Relaxed structures from a DFT study of SiCl3CH3 adsorbed on Si-terminated tetragonal MoSi2(112)

They can include metastable forms and reference structures, such as a clean host or a free molecule. Learned potentials proposed many of the starting structures, and made any amorphous part.

A slab (CCl3H3Mo24Si61), relaxed in rev-vdW-DF2 with the first 48 atoms held:
92
Lattice="12.8556 0 0 -3.222 9.6417 0 0 0 27.5" pbc="T T F"
Si 3.178 3.18 6
Si 9.606 3.18 6
Si -0.039 6.394 6
Si 6.389 6.394 6
Si 3.172 9.608 6
Si 9.6 9.608 6
Si 5.609 2.397 6.673
Si 12.036 2.397 6.673
Si 2.392 5.611 6.673
Si 8.82 5.611 6.673
Si -0.825 8.825 6.673
Si 5.603 8.825 6.673
Mo 1.581 1.583 7.321
Mo 8.009 1.583 7.321
Mo 4.793 4.797 7.321
Mo 11.22 4.797 7.321
Mo 1.576 8.011 7.321
Mo 8.004 8.011 7.321
Si 3.982 0.769 7.968
Si 10.41 0.769 7.968
Si 0.765 3.983 7.968
Si 7.193 3.983 7.968
Si 3.977 7.197 7.968
Si 10.404 7.197 7.968
Si 3.196 3.199 8.641
Si 9.624 3.199 8.641
Si -0.02 6.413 8.641
Si 6.407 6.413 8.641
Si 3.191 9.627 8.641
Si 9.619 9.627 8.641
Mo 5.597 2.385 9.289
Mo 12.024 2.385 9.289
Mo 2.38 5.599 9.289
Mo 8.808 5.599 9.289
Mo -0.836 8.813 9.289
Mo 5.591 8.813 9.289
Si 1.57 1.571 9.937
Si 7.997 1.571 9.937
Si 4.781 4.785 9.937
Si 11.209 4.785 9.937
Si 1.564 7.999 9.937
Si 7.992 7.999 9.937
Si 4 0.787 10.609
Si 10.428 0.787 10.609
Si 0.784 4.001 10.609
Si 7.212 4.001 10.609
Si 3.995 7.215 10.609
Si 10.423 7.215 10.609
Mo 3.188 3.189 11.263
Mo 9.618 3.189 11.267
Mo -0.028 6.402 11.262
Mo 6.399 6.404 11.264
Mo 3.183 9.616 11.263
Mo 9.611 9.617 11.263
Si 5.604 2.406 11.841
Si 8.818 5.623 11.835
Si -0.824 8.832 11.85
Si 12.038 2.401 11.852
Si 2.392 5.616 11.853
Si 5.604 8.83 11.854
Si 1.591 1.57 12.732
Si 8.022 1.569 12.724
Si 4.801 4.785 12.732
Si 11.237 4.783 12.722
Si 1.585 7.996 12.73
Si 8.014 8.001 12.733
Mo 4.024 0.806 13.168
Mo 10.452 0.807 13.169
Mo 0.807 4.022 13.168
Mo 7.236 4.023 13.159
Mo -2.407 7.236 13.166
Mo 4.02 7.235 13.17
Si 3.221 3.15 13.862
Si 9.645 3.14 13.869
Si 0.005 6.364 13.861
Si 6.435 6.363 13.861
Si 3.217 9.569 13.862
Si 9.645 9.578 13.862
Si -0.607 2.303 14.332
Si 5.848 2.282 14.298
Si 2.602 5.517 14.334
Si 9.053 5.498 14.291
Si -0.61 8.729 14.327
Si 5.821 8.726 14.337
H 5.713 4.587 16.434
Cl 8.027 2.183 17.275
C 5.712 4.441 17.526
Cl 8.776 5.411 17.574
H 4.987 3.654 17.779
H 5.408 5.379 18.014
Si 7.401 3.961 18.101
Cl 7.456 3.765 20.142

A slab (CCl3H3Mo24Si61), relaxed in rev-vdW-DF2 with the first 48 atoms held:
92
Lattice="12.8556 0 0 -3.222 9.6417 0 0 0 27.5" pbc="T T F"
Si 3.178 3.18 6
Si 9.606 3.18 6
Si -0.039 6.394 6
Si 6.389 6.394 6
Si 3.172 9.608 6
Si 9.6 9.608 6
Si 5.609 2.397 6.673
Si 12.036 2.397 6.673
Si 2.392 5.611 6.673
Si 8.82 5.611 6.673
Si -0.825 8.825 6.673
Si 5.603 8.825 6.673
Mo 1.581 1.583 7.321
Mo 8.009 1.583 7.321
Mo 4.793 4.797 7.321
Mo 11.22 4.797 7.321
Mo 1.576 8.011 7.321
Mo 8.004 8.011 7.321
Si 3.982 0.769 7.968
Si 10.41 0.769 7.968
Si 0.765 3.983 7.968
Si 7.193 3.983 7.968
Si 3.977 7.197 7.968
Si 10.404 7.197 7.968
Si 3.196 3.199 8.641
Si 9.624 3.199 8.641
Si -0.02 6.413 8.641
Si 6.407 6.413 8.641
Si 3.191 9.627 8.641
Si 9.619 9.627 8.641
Mo 5.597 2.385 9.289
Mo 12.024 2.385 9.289
Mo 2.38 5.599 9.289
Mo 8.808 5.599 9.289
Mo -0.836 8.813 9.289
Mo 5.591 8.813 9.289
Si 1.57 1.571 9.937
Si 7.997 1.571 9.937
Si 4.781 4.785 9.937
Si 11.209 4.785 9.937
Si 1.564 7.999 9.937
Si 7.992 7.999 9.937
Si 4 0.787 10.609
Si 10.428 0.787 10.609
Si 0.784 4.001 10.609
Si 7.212 4.001 10.609
Si 3.995 7.215 10.609
Si 10.423 7.215 10.609
Mo 3.19 3.189 11.265
Mo 9.616 3.189 11.263
Mo -0.028 6.404 11.262
Mo 6.399 6.402 11.262
Mo 3.183 9.617 11.262
Mo 9.611 9.617 11.262
Si 2.388 5.622 11.837
Si 5.61 2.401 11.853
Si 12.035 2.403 11.852
Si 8.82 5.617 11.852
Si -0.824 8.83 11.851
Si 5.605 8.832 11.851
Si 1.589 1.57 12.727
Si 8.021 1.572 12.73
Si 4.809 4.784 12.722
Si 11.23 4.786 12.732
Si 1.586 8.002 12.731
Si 8.014 7.998 12.732
Mo 4.025 0.808 13.169
Mo 10.452 0.808 13.169
Mo 0.806 4.021 13.162
Mo 7.235 4.022 13.169
Mo -2.409 7.236 13.164
Mo 4.021 7.237 13.165
Si 3.216 3.142 13.864
Si 9.65 3.153 13.861
Si 0.005 6.365 13.862
Si 6.434 6.366 13.861
Si 3.219 9.582 13.856
Si 9.643 9.582 13.86
Si -0.608 2.31 14.33
Si 5.82 2.305 14.334
Si 2.623 5.499 14.293
Si 9.033 5.52 14.332
Si -0.627 8.736 14.326
Si 5.814 8.731 14.331
H 1.973 8.032 16.255
Cl -0.674 6.216 17.39
C 1.919 8.131 17.351
Cl 2.401 4.96 17.603
H 1.281 8.991 17.6
H 2.933 8.309 17.739
Si 1.225 6.588 18.089
Cl 1.144 6.71 20.134

A slab (CCl3H3Mo24Si61), relaxed in rev-vdW-DF2 with the first 48 atoms held:
92
Lattice="12.8556 0 0 -3.222 9.6417 0 0 0 27.5" pbc="T T F"
Si 3.178 3.18 6
Si 9.606 3.18 6
Si -0.039 6.394 6
Si 6.389 6.394 6
Si 3.172 9.608 6
Si 9.6 9.608 6
Si 5.609 2.397 6.673
Si 12.036 2.397 6.673
Si 2.392 5.611 6.673
Si 8.82 5.611 6.673
Si -0.825 8.825 6.673
Si 5.603 8.825 6.673
Mo 1.581 1.583 7.321
Mo 8.009 1.583 7.321
Mo 4.793 4.797 7.321
Mo 11.22 4.797 7.321
Mo 1.576 8.011 7.321
Mo 8.004 8.011 7.321
Si 3.982 0.769 7.968
Si 10.41 0.769 7.968
Si 0.765 3.983 7.968
Si 7.193 3.983 7.968
Si 3.977 7.197 7.968
Si 10.404 7.197 7.968
Si 3.196 3.199 8.641
Si 9.624 3.199 8.641
Si -0.02 6.413 8.641
Si 6.407 6.413 8.641
Si 3.191 9.627 8.641
Si 9.619 9.627 8.641
Mo 5.597 2.385 9.289
Mo 12.024 2.385 9.289
Mo 2.38 5.599 9.289
Mo 8.808 5.599 9.289
Mo -0.836 8.813 9.289
Mo 5.591 8.813 9.289
Si 1.57 1.571 9.937
Si 7.997 1.571 9.937
Si 4.781 4.785 9.937
Si 11.209 4.785 9.937
Si 1.564 7.999 9.937
Si 7.992 7.999 9.937
Si 4 0.787 10.609
Si 10.428 0.787 10.609
Si 0.784 4.001 10.609
Si 7.212 4.001 10.609
Si 3.995 7.215 10.609
Si 10.423 7.215 10.609
Mo 3.188 3.189 11.263
Mo 9.617 3.188 11.264
Mo -0.026 6.403 11.267
Mo 6.399 6.403 11.263
Mo 3.183 9.616 11.262
Mo 9.61 9.618 11.263
Si 5.609 2.405 11.85
Si 8.815 5.62 11.841
Si -0.827 8.837 11.835
Si 12.037 2.402 11.854
Si 2.393 5.615 11.852
Si 5.604 8.83 11.853
Si 1.592 1.573 12.732
Si 8.018 1.568 12.729
Si 4.803 4.784 12.732
Si 11.233 4.783 12.723
Si 1.592 7.997 12.722
Si 8.012 7.998 12.732
Mo 4.026 0.808 13.167
Mo 10.453 0.807 13.17
Mo 0.808 4.021 13.17
Mo 7.235 4.02 13.168
Mo -2.409 7.237 13.158
Mo 4.018 7.236 13.168
Si 9.65 3.14 13.863
Si 3.222 3.15 13.862
Si 0 6.354 13.87
Si 6.432 6.364 13.862
Si 3.216 9.578 13.861
Si 9.647 9.577 13.86
Si -0.601 2.298 14.337
Si 5.823 2.301 14.327
Si 2.605 5.517 14.331
Si 9.061 5.495 14.297
Si -0.592 8.713 14.292
Si 5.812 8.732 14.334
H 8.77 7.834 16.372
Cl -1.718 5.53 17.334
C 8.747 7.718 17.467
Cl -1.079 8.789 17.565
H 8.041 6.916 17.726
H 8.402 8.659 17.921
Si -2.42 7.309 18.096
Cl 10.444 7.166 20.142

A slab (CCl3H3Mo24Si61), relaxed in rev-vdW-DF2 with the first 48 atoms held:
92
Lattice="12.8556 0 0 -3.222 9.6417 0 0 0 27.5" pbc="T T F"
Si 3.178 3.18 6
Si 9.606 3.18 6
Si -0.039 6.394 6
Si 6.389 6.394 6
Si 3.172 9.608 6
Si 9.6 9.608 6
Si 5.609 2.397 6.673
Si 12.036 2.397 6.673
Si 2.392 5.611 6.673
Si 8.82 5.611 6.673
Si -0.825 8.825 6.673
Si 5.603 8.825 6.673
Mo 1.581 1.583 7.321
Mo 8.009 1.583 7.321
Mo 4.793 4.797 7.321
Mo 11.22 4.797 7.321
Mo 1.576 8.011 7.321
Mo 8.004 8.011 7.321
Si 3.982 0.769 7.968
Si 10.41 0.769 7.968
Si 0.765 3.983 7.968
Si 7.193 3.983 7.968
Si 3.977 7.197 7.968
Si 10.404 7.197 7.968
Si 3.196 3.199 8.641
Si 9.624 3.199 8.641
Si -0.02 6.413 8.641
Si 6.407 6.413 8.641
Si 3.191 9.627 8.641
Si 9.619 9.627 8.641
Mo 5.597 2.385 9.289
Mo 12.024 2.385 9.289
Mo 2.38 5.599 9.289
Mo 8.808 5.599 9.289
Mo -0.836 8.813 9.289
Mo 5.591 8.813 9.289
Si 1.57 1.571 9.937
Si 7.997 1.571 9.937
Si 4.781 4.785 9.937
Si 11.209 4.785 9.937
Si 1.564 7.999 9.937
Si 7.992 7.999 9.937
Si 4 0.787 10.609
Si 10.428 0.787 10.609
Si 0.784 4.001 10.609
Si 7.212 4.001 10.609
Si 3.995 7.215 10.609
Si 10.423 7.215 10.609
Mo 3.188 3.19 11.262
Mo 9.616 3.188 11.262
Mo -0.028 6.404 11.262
Mo 6.399 6.403 11.263
Mo 3.185 9.617 11.265
Mo 9.611 9.617 11.263
Si 5.605 2.408 11.838
Si 12.036 2.403 11.852
Si 2.392 5.616 11.851
Si 8.821 5.618 11.851
Si -0.826 8.831 11.852
Si 5.604 8.829 11.853
Si 1.591 1.572 12.732
Si 8.026 1.57 12.722
Si 4.803 4.787 12.732
Si 11.23 4.784 12.732
Si 1.584 7.998 12.726
Si 8.015 8 12.731
Mo 4.022 0.807 13.162
Mo 10.452 0.808 13.169
Mo 0.807 4.022 13.164
Mo 7.238 4.023 13.166
Mo -2.409 7.236 13.169
Mo 4.019 7.235 13.169
Si 3.221 3.152 13.861
Si 9.65 3.151 13.861
Si 0.004 6.368 13.86
Si 6.435 6.367 13.858
Si 3.21 9.568 13.864
Si 9.644 9.58 13.861
Si -0.606 2.307 14.332
Si 5.841 2.283 14.293
Si 2.587 5.523 14.327
Si 9.033 5.516 14.33
Si -0.613 8.739 14.331
Si 5.816 8.731 14.334
H 5.135 4.771 16.274
Cl 2.468 2.963 17.376
C 5.083 4.851 17.372
Cl 5.528 1.67 17.581
H 4.455 5.715 17.636
H 6.098 5.009 17.763
Si 4.369 3.304 18.085
Cl 4.282 3.398 20.131

A slab (CCl3H3Mo24Si61), relaxed in rev-vdW-DF2 with the first 48 atoms held:
92
Lattice="12.8556 0 0 -3.222 9.6417 0 0 0 27.5" pbc="T T F"
Si 3.178 3.18 6
Si 9.606 3.18 6
Si -0.039 6.394 6
Si 6.389 6.394 6
Si 3.172 9.608 6
Si 9.6 9.608 6
Si 5.609 2.397 6.673
Si 12.036 2.397 6.673
Si 2.392 5.611 6.673
Si 8.82 5.611 6.673
Si -0.825 8.825 6.673
Si 5.603 8.825 6.673
Mo 1.581 1.583 7.321
Mo 8.009 1.583 7.321
Mo 4.793 4.797 7.321
Mo 11.22 4.797 7.321
Mo 1.576 8.011 7.321
Mo 8.004 8.011 7.321
Si 3.982 0.769 7.968
Si 10.41 0.769 7.968
Si 0.765 3.983 7.968
Si 7.193 3.983 7.968
Si 3.977 7.197 7.968
Si 10.404 7.197 7.968
Si 3.196 3.199 8.641
Si 9.624 3.199 8.641
Si -0.02 6.413 8.641
Si 6.407 6.413 8.641
Si 3.191 9.627 8.641
Si 9.619 9.627 8.641
Mo 5.597 2.385 9.289
Mo 12.024 2.385 9.289
Mo 2.38 5.599 9.289
Mo 8.808 5.599 9.289
Mo -0.836 8.813 9.289
Mo 5.591 8.813 9.289
Si 1.57 1.571 9.937
Si 7.997 1.571 9.937
Si 4.781 4.785 9.937
Si 11.209 4.785 9.937
Si 1.564 7.999 9.937
Si 7.992 7.999 9.937
Si 4 0.787 10.609
Si 10.428 0.787 10.609
Si 0.784 4.001 10.609
Si 7.212 4.001 10.609
Si 3.995 7.215 10.609
Si 10.423 7.215 10.609
Mo 3.189 3.188 11.264
Mo 9.616 3.189 11.263
Mo -0.029 6.403 11.263
Mo 6.401 6.403 11.267
Mo 3.183 9.618 11.264
Mo 9.611 9.616 11.262
Si 12.037 2.405 11.85
Si 2.387 5.62 11.841
Si 5.601 8.837 11.835
Si 5.609 2.402 11.854
Si 8.821 5.615 11.852
Si -0.824 8.83 11.853
Si 1.591 1.568 12.729
Si 8.02 1.572 12.732
Si 4.806 4.782 12.723
Si 11.23 4.784 12.731
Si 1.585 7.998 12.732
Si 8.021 7.997 12.721
Mo 4.025 0.807 13.17
Mo 10.454 0.808 13.167
Mo 0.807 4.02 13.168
Mo 7.236 4.021 13.17
Mo -2.41 7.236 13.169
Mo 4.019 7.237 13.158
Si 3.223 3.139 13.863
Si 9.65 3.149 13.862
Si 0.005 6.363 13.862
Si 6.428 6.353 13.87
Si 3.219 9.576 13.86
Si 9.644 9.577 13.861
Si -0.601 2.298 14.326
Si 5.83 2.296 14.336
Si 2.635 5.493 14.296
Si 9.036 5.514 14.331
Si -0.612 8.729 14.334
Si 5.84 8.709 14.291
H 2.453 7.815 16.402
Cl 4.747 5.412 17.297
C 2.437 7.681 17.495
Cl 5.505 8.639 17.574
H 1.705 6.899 17.746
H 2.13 8.624 17.969
Si 4.116 7.2 18.096
Cl 4.144 7.024 20.139
